Relaxed structures: P63/mmc Tb(0001) on P6/mmm ZrB2(0001)

3 cells of Tb(0001) on 4 of ZrB2(0001), with [01-10] along [11-20]; the film is strained by +0.5% and +0.5% in the plane and −0.3% along its normal. The learned potential PET-MAD placed the film on the substrate, for up to three pairs of terminations. DFT then relaxed up to 6 Å on each side of the interface, with the rest of the substrate held and the rest of the film rigid, and the same atoms of each slab alone.

The interface (B32Tb15Zr16), relaxed in r2SCAN+rVV10:
63
Lattice="6.3291 0 0 -3.1646 5.4812 0 0 0 40.32" pbc="T T F"
Zr 3.162 0.001 7.3
Zr 6.326 0.001 7.3
Zr 1.579 2.741 7.3
Zr 4.744 2.741 7.3
B 1.581 0.912 9.005
B 4.745 0.912 9.005
B -0.002 1.824 9.004
B 3.162 1.824 9.004
B -0.002 3.652 9.005
B 3.163 3.652 9.005
B -1.584 4.565 9.004
B 1.58 4.565 9.004
Zr 1.581 2.74 10.814
Zr 4.745 2.74 10.814
Zr -0.002 5.48 10.814
Zr 3.163 5.48 10.814
B 1.582 0.913 12.569
B 4.747 0.913 12.569
B 0 1.827 12.569
B 3.165 1.827 12.569
B 0 3.654 12.569
B 3.165 3.654 12.569
B -1.582 4.568 12.569
B 1.582 4.568 12.569
Zr 0 0 14.343
Zr 3.165 0 14.343
Zr -1.582 2.741 14.343
Zr 1.582 2.741 14.343
B 1.582 0.914 16.111
B 4.747 0.914 16.112
B 0.001 1.827 16.11
B 3.165 1.827 16.112
B -0.001 3.654 16.112
B 3.164 3.655 16.11
B -1.582 4.567 16.112
B 1.583 4.567 16.111
Zr 0 0 17.881
Zr 3.165 0 17.864
Zr -1.582 2.741 17.88
Zr 1.582 2.74 17.881
B 1.598 0.903 19.646
B 4.729 0.906 19.645
B 3.167 1.808 19.645
B 0.001 3.672 19.644
B -1.567 4.578 19.644
B 1.566 4.576 19.646
B 0 1.827 19.658
B 3.164 3.654 19.658
Tb 6.314 0 21.565
Tb 1.59 2.727 21.565
Tb -1.573 2.756 21.566
Tb 0 5.476 24.342
Tb 0 1.82 24.829
Tb 3.162 3.649 24.829
Tb 2.111 1.825 27.479
Tb -1.053 3.652 27.479
Tb 2.111 5.479 27.479
Tb -0.001 1.818 30.329
Tb 3.163 3.645 30.329
Tb -0.001 5.472 30.329
Tb 2.11 1.812 33.053
Tb -1.054 3.639 33.053
Tb 2.11 5.466 33.053

The strained slab of P63/mmc Tb(0001) alone (Tb15), relaxed in r2SCAN+rVV10:
15
Lattice="6.3291 0 0 -3.1646 5.4812 0 0 0 25.6" pbc="T T F"
Tb 2.104 1.802 7.227
Tb -1.06 3.629 7.227
Tb 2.104 5.456 7.227
Tb -0.008 1.808 9.951
Tb 3.157 3.635 9.951
Tb -0.008 5.462 9.951
Tb 2.105 1.814 12.8
Tb -1.059 3.641 12.8
Tb 2.105 5.468 12.8
Tb -0.007 1.807 15.65
Tb 3.157 3.634 15.65
Tb -0.007 5.461 15.65
Tb 2.104 1.8 18.373
Tb -1.06 3.627 18.373
Tb 2.104 5.454 18.373
